Relaxed point defects in MoZr15N18O6 (R3)

Each is one defect in a periodic cell, named by the atoms that it adds and removes. Nearby atoms may have rearranged, and its site needn't be the most stable one. Unless it was free, the lattice is the bulk crystal's, which may come from another functional.

One N vacancy (Mo2N35O12Zr30, net moment 1 μB), relaxed in r2SCAN:
79
Lattice="7.1296 -4.1163 5.8879 -7.1296 -4.1163 5.8879 0 -8.2325 -5.8879" pbc="T T T"
Zr -0.175 -10.415 -2.704
Zr 1.983 -7.31 -2.693
Zr -1.801 -6.974 -2.597
N -1.862 -9.019 -2.511
N 1.664 -9.445 -2.423
N 0.218 -6.214 -2.449
N -3.474 -10.632 -0.788
N -0.347 -3.993 -0.777
N 3.84 -10.128 -0.69
N -0.23 -10.249 -0.499
N 1.86 -7.421 -0.467
N -1.652 -7.024 -0.512
Zr 1.774 -9.489 -0.262
Zr -1.988 -9.165 -0.25
Zr 0.196 -6.044 -0.246
Zr 1.506 -2.891 -0.16
Zr -5.373 -9.629 -0.125
Zr -0.033 -12.343 0.008
Zr 3.539 -6.17 0.003
Zr -3.881 -12.476 0.225
Zr -1.701 -2.691 0.245
O -3.905 -8.238 0.645
O 1.949 -4.862 0.639
O 1.922 -11.593 0.674
N -5.5 -11.377 1.025
N 0.092 -1.845 1.011
N -1.574 -9.196 1.903
N -0.062 -6.392 1.905
N 1.528 -9.079 1.951
N -0.345 -12.25 2.173
O 5.167 -9.082 2.232
N 3.648 -6.546 2.178
N -3.297 -5.947 2.166
O -3.216 -12.365 2.33
O -1.942 -3.361 2.3
Zr 1.462 -11.125 2.812
Zr -3.204 -8.097 2.774
Zr 1.703 -5.535 2.764
Mo 0.036 -8.262 2.884
Zr 3.553 -14.402 2.958
Zr -7.107 -8.231 2.963
Zr -1.73 -10.936 3.12
Zr -1.483 -5.39 3.131
Zr 3.209 -8.354 3.181
O 1.897 -13.113 3.632
O -5.185 -7.49 3.586
O 3.229 -4.141 3.588
N 3.281 -10.511 3.732
N -3.635 -9.949 3.736
N 0.338 -4.232 3.731
N 0.037 -10.108 3.985
N -1.602 -7.369 3.973
N 1.574 -7.262 3.988
N -5.49 -4.993 4.864
N -0.12 -14.716 4.968
N 5.596 -4.934 4.959
O -1.965 -11.626 5.252
O 3.904 -8.226 5.254
O -1.944 -4.867 5.259
Zr 3.725 -4.016 5.603
Zr 3.553 -10.283 5.903
Zr -1.532 -13.474 6.083
Zr -0.187 -10.401 6.14
Zr 1.99 -7.308 6.146
Zr -1.783 -6.979 6.133
N 1.64 -9.438 6.394
N -1.866 -9.057 6.398
N 0.224 -6.21 6.404
N 0.318 -12.451 6.66
N -3.82 -6.409 6.698
N 3.494 -5.828 6.652
N -0.232 -10.258 8.369
N 1.871 -7.418 8.356
N -1.634 -7.033 8.363
Zr -1.974 -9.168 8.548
Zr 1.812 -9.498 8.553
Zr 0.184 -6.061 8.558
Zr -3.54 -6.16 8.811
Mo 0.081 -8.263 11.53
